Relaxed structures: Pnma LaInO3(100) on I-42d CuGaSe2(110)

2 cells of LaInO3(100) on 2 of CuGaSe2(110), with [010] along [1-10]; the film is strained by −3.5% and −3.8% in the plane and +3.8% along its normal. The learned potential PET-MAD placed the film on the substrate, for up to three pairs of terminations. DFT then relaxed up to 6 Å on each side of the interface, with the rest of the substrate held and the rest of the film rigid, and the same atoms of each slab alone.

The interface (24 Cu, 24 Ga, 28 In, 28 La, 84 O and 48 Se atoms), relaxed in r2SCAN+rVV10:
236
Lattice="4.6083 6.4309 0 -8.9742 6.4309 0 0 0 57.6" pbc="T T F"
Se -3.401 2.473 6.651
Se -5.584 8.904 6.651
Se -7.938 5.701 6.993
Se -1.146 5.7 6.993
Cu -1.494 3.41 7.596
Ga -5.898 6.819 7.571
Ga 0.893 6.819 7.571
Cu -3.676 9.841 7.596
Cu -6.474 9.459 8.793
Cu 0.317 9.459 8.793
Se 0.098 2.423 9.005
Se -4.485 5.522 9.001
Se 2.306 5.522 9.001
Ga -2.25 6.434 8.99
Ga 4.541 6.435 8.99
Se -2.085 8.853 9.005
Cu -5.586 6.423 10.946
Cu 1.205 6.423 10.946
Se -5.537 8.832 10.936
Se 1.254 8.832 10.936
Ga -1.067 3.226 10.961
Se -7.863 5.647 10.98
Se -1.071 5.647 10.98
Ga -3.25 9.657 10.961
Cu 0 0 12.939
Ga -4.487 3.215 12.939
Ga 2.304 3.215 12.939
Se -4.448 5.639 12.924
Se 2.343 5.639 12.924
Cu -2.183 6.431 12.939
Se 0.021 2.399 12.955
Se -2.161 8.83 12.955
Se -3.356 2.424 14.932
Cu -1.091 3.215 14.917
Se -1.07 5.615 14.902
Ga -5.579 6.431 14.917
Ga 1.213 6.431 14.917
Se -5.539 8.855 14.932
Cu -3.274 9.646 14.917
Se -3.253 12.045 14.902
Ga 0 0 16.895
Se 0.039 2.424 16.88
Cu -4.487 3.215 16.895
Cu 2.304 3.215 16.895
Se -4.466 5.615 16.91
Se 2.326 5.615 16.91
Ga -2.183 6.431 16.895
Se -2.144 8.855 16.88
Ga -1.091 3.215 18.873
Se -7.843 5.639 18.888
Se -1.052 5.639 18.888
Cu -5.579 6.431 18.873
Cu 1.213 6.431 18.873
Se -5.557 8.83 18.858
Se 1.234 8.83 18.858
Ga -3.274 9.646 18.873
Se -4.448 5.639 20.836
Se 2.343 5.639 20.836
Cu 0 0 20.851
Se 0.021 2.399 20.866
Ga -4.487 3.215 20.851
Ga 2.304 3.215 20.851
Cu -2.183 6.431 20.851
Se -2.161 8.83 20.866
Se -3.356 2.424 22.844
Cu -1.091 3.215 22.829
Se -1.07 5.615 22.814
Ga -5.579 6.431 22.829
Ga 1.213 6.431 22.829
Se -5.539 8.855 22.844
Cu -3.274 9.646 22.829
Se -3.253 12.045 22.814
Se 0.081 2.419 24.733
Cu 2.322 3.257 24.803
Se -4.447 5.585 24.795
Ga -2.171 6.428 24.82
Ga 4.602 6.42 24.813
Se -2.131 8.853 24.774
Cu 0.13 9.624 24.817
Se 2.307 5.642 24.855
Ga -1.076 3.22 26.68
Cu -5.59 6.389 26.711
Se -5.519 8.784 26.716
Se -7.859 5.64 26.822
Se -1.082 5.646 26.844
Se 1.263 8.794 26.766
Ga -3.245 9.648 26.762
Cu 1.211 6.377 26.895
Se -0.074 2.419 28.682
Ga -4.289 3.482 28.666
Se -2.022 8.867 28.734
Ga -6.719 9.504 28.655
Se -4.638 5.803 28.794
Cu -2.337 6.432 28.824
Cu 4.553 6.431 28.81
Se 2.315 5.507 28.85
O -3.61 2.868 30.322
O -6.023 8.935 30.313
O -1.432 5.628 30.521
O -7.965 5.983 30.524
La 0.54 6.868 31.015
La -3.847 10.13 31.026
In -0.576 0.451 31.608
O 0.093 2.396 31.63
In -2.818 6.828 31.594
In -5.061 3.702 31.674
In 1.704 3.653 31.653
O -1.232 8.203 31.806
La -1.75 3.715 31.853
O 3.355 4.904 31.928
O -4.418 5.606 31.874
La -6.28 6.937 31.863
O 2.254 7.565 32.574
O -4.008 8.318 32.597
O 0.527 5.108 32.656
O -2.231 10.743 32.677
O -4.048 3.361 33.499
O -2.183 6.024 33.508
O -8.56 6.622 33.504
O -6.693 9.17 33.476
La 2.771 5.34 34.243
La -1.715 8.523 34.229
O -1.2 3.312 34.257
O -5.731 6.549 34.315
In -2.83 2.053 34.603
In -7.346 5.265 34.607
In -0.544 5.265 34.61
In -5.026 8.489 34.589
O 0.13 7.229 34.906
O -4.394 10.453 34.924
La 0.635 1.993 35.023
La -3.883 5.232 34.984
O 1.112 4.625 35.814
O 2.911 7.129 35.809
O -3.377 7.839 35.8
O -1.59 10.326 35.806
O -3.423 3.025 36.491
O -1.652 5.508 36.489
O -7.91 6.24 36.491
O -6.139 8.723 36.489
La 0.696 6.815 37.284
La -3.792 10.03 37.284
O 0.036 2.419 37.396
O -4.452 5.634 37.396
In -0.606 0.449 37.693
In -5.093 3.664 37.693
In 1.698 3.664 37.693
In -2.789 6.88 37.693
O 3.36 4.909 37.989
O -1.127 8.124 37.989
La -1.786 3.731 38.096
La -6.273 6.946 38.096
O 0.554 5.038 38.889
O 2.331 7.52 38.89
O -3.933 8.253 38.889
O -2.156 10.736 38.89
O -3.991 3.43 39.577
O -2.218 5.911 39.577
O -8.478 6.645 39.577
O -6.705 9.126 39.577
La 2.761 5.339 40.372
La -1.726 8.555 40.372
O -1.186 3.301 40.478
O -5.673 6.517 40.478
In -2.849 2.056 40.774
In -7.336 5.271 40.774
In -0.545 5.272 40.773
In -5.032 8.488 40.773
O 0.096 7.243 41.071
O -4.391 10.459 41.071
La 0.636 1.991 41.182
La -3.851 5.206 41.182
O 1.123 4.638 41.977
O 2.899 7.114 41.976
O -3.364 7.853 41.977
O -1.588 10.329 41.976
O -3.423 3.025 42.659
O -1.652 5.508 42.657
O -7.91 6.24 42.659
O -6.139 8.723 42.657
La 0.696 6.815 43.452
La -3.792 10.03 43.452
O 0.036 2.419 43.564
O -4.452 5.634 43.564
In -0.606 0.449 43.861
In -5.093 3.664 43.861
In 1.698 3.664 43.861
In -2.789 6.88 43.861
O 3.36 4.909 44.157
O -1.127 8.124 44.157
La -1.786 3.731 44.264
La -6.273 6.946 44.264
O 0.554 5.038 45.057
O 2.331 7.52 45.058
O -3.933 8.253 45.057
O -2.156 10.736 45.058
O -3.991 3.43 45.745
O -2.218 5.911 45.745
O -8.478 6.645 45.745
O -6.705 9.126 45.745
La 2.767 5.331 46.496
La -1.72 8.546 46.496
O -1.194 3.302 46.692
O -5.681 6.517 46.692
In -0.547 5.287 46.956
In -5.034 8.502 46.956
In 1.743 8.482 46.955
In -2.744 11.697 46.955
O 0.085 7.251 47.297
O -4.402 10.467 47.297
La 0.661 1.974 47.391
La -3.826 5.189 47.391
O 1.135 4.553 48.049
O 2.977 7.124 48.05
O -3.352 7.769 48.049
O -1.51 10.339 48.05
O -3.437 3.044 48.841
O -1.676 5.508 48.838
O -7.924 6.259 48.841
O -6.163 8.724 48.838
La 0.667 6.836 49.75
La -3.82 10.051 49.75
In 1.704 3.79 49.949
In 3.884 6.829 49.949
In -2.783 7.006 49.949
In -0.603 10.044 49.949
O 0.261 2.258 49.989
O -4.226 5.473 49.989
La -1.66 3.635 50.424
O 3.375 4.892 50.445
La -6.147 6.851 50.424
O -1.112 8.107 50.445
O 0.24 4.892 50.948
O 2.369 7.859 50.95
O -4.247 8.107 50.948
O -2.119 11.074 50.95

The strained slab of Pnma LaInO3(100) alone (28 In, 28 La and 84 O atoms), relaxed in r2SCAN+rVV10:
140
Lattice="4.6083 6.4309 0 -8.9742 6.4309 0 0 0 33.6" pbc="T T F"
O -3.453 2.659 6.65
O -1.314 5.644 6.651
O -7.94 5.874 6.651
O -5.8 8.859 6.651
O 0.028 2.423 7.123
O -4.459 5.639 7.124
La 0.588 6.889 7.162
La -3.898 10.104 7.162
O 3.082 5.102 7.495
O -1.406 8.317 7.495
In -0.491 0.489 7.619
In 1.693 3.537 7.619
In -4.979 3.704 7.619
In -2.795 6.753 7.619
La -1.753 3.7 7.845
La -6.24 6.915 7.845
O 0.59 5.019 8.753
O 2.36 7.489 8.753
O -3.897 8.235 8.754
O -2.128 10.704 8.754
O -4.063 3.41 9.512
O -2.221 5.981 9.512
O -8.55 6.625 9.512
O -6.708 9.197 9.512
La 2.731 5.353 10.194
La -1.756 8.569 10.194
O -1.175 3.287 10.283
O -5.663 6.502 10.284
In -2.834 2.056 10.622
In -7.321 5.271 10.622
In -0.544 5.253 10.621
In -5.031 8.469 10.621
O 0.097 7.242 10.86
O -4.39 10.457 10.86
La 0.631 1.991 11.073
La -3.856 5.206 11.073
O 1.123 4.64 11.844
O 2.892 7.104 11.842
O -3.364 7.856 11.844
O -1.595 10.319 11.842
O -3.417 3.019 12.511
O -1.647 5.502 12.509
O -7.904 6.234 12.511
O -6.134 8.717 12.509
La 0.701 6.809 13.304
La -3.786 10.024 13.304
O 0.041 2.413 13.416
O -4.446 5.628 13.416
In -0.601 0.443 13.713
In -5.088 3.658 13.713
In 1.703 3.658 13.712
In -2.784 6.874 13.712
O 3.366 4.903 14.009
O -1.121 8.118 14.009
La -1.78 3.725 14.116
La -6.267 6.94 14.116
O 0.56 5.032 14.908
O 2.337 7.514 14.91
O -3.927 8.247 14.908
O -2.15 10.729 14.91
O -3.986 3.424 15.597
O -2.212 5.905 15.597
O -8.473 6.639 15.597
O -6.699 9.12 15.597
La 2.766 5.333 16.392
La -1.721 8.549 16.392
O -1.181 3.295 16.497
O -5.668 6.511 16.497
In -2.844 2.05 16.794
In -7.331 5.265 16.794
In -0.54 5.266 16.793
In -5.027 8.482 16.793
O 0.101 7.237 17.091
O -4.386 10.453 17.091
La 0.641 1.985 17.202
La -3.846 5.2 17.202
O 1.129 4.632 17.997
O 2.904 7.108 17.996
O -3.358 7.847 17.997
O -1.583 10.323 17.996
O -3.417 3.019 18.679
O -1.647 5.502 18.677
O -7.904 6.234 18.679
O -6.134 8.717 18.677
La 0.701 6.809 19.472
La -3.786 10.024 19.472
O 0.041 2.413 19.584
O -4.446 5.628 19.584
In -0.601 0.443 19.881
In -5.088 3.658 19.881
In 1.703 3.658 19.881
In -2.784 6.874 19.881
O 3.366 4.903 20.177
O -1.121 8.118 20.177
La -1.78 3.725 20.284
La -6.267 6.94 20.284
O 0.56 5.032 21.076
O 2.337 7.514 21.078
O -3.927 8.247 21.076
O -2.15 10.729 21.078
O -3.986 3.424 21.765
O -2.212 5.905 21.765
O -8.473 6.639 21.765
O -6.699 9.12 21.765
La 2.772 5.325 22.516
La -1.715 8.54 22.516
O -1.188 3.296 22.712
O -5.676 6.511 22.712
In -0.542 5.281 22.976
In -5.029 8.496 22.976
In 1.749 8.476 22.975
In -2.738 11.691 22.975
O 0.091 7.245 23.317
O -4.396 10.461 23.317
La 0.666 1.968 23.411
La -3.821 5.183 23.411
O 1.141 4.547 24.069
O 2.983 7.118 24.07
O -3.346 7.763 24.069
O -1.504 10.333 24.07
O -3.432 3.038 24.861
O -1.671 5.502 24.858
O -7.919 6.253 24.861
O -6.158 8.718 24.858
La 0.673 6.83 25.77
La -3.814 10.045 25.77
O 0.267 2.252 26.009
In 1.71 3.784 25.969
O -4.22 5.467 26.009
In 3.889 6.823 25.969
In -2.777 7 25.969
In -0.598 10.038 25.969
La -1.655 3.629 26.444
La -6.142 6.845 26.444
O 3.38 4.886 26.465
O -1.107 8.101 26.465
O 0.245 4.886 26.968
O 2.374 7.853 26.97
O -4.242 8.101 26.968
O -2.113 11.068 26.97
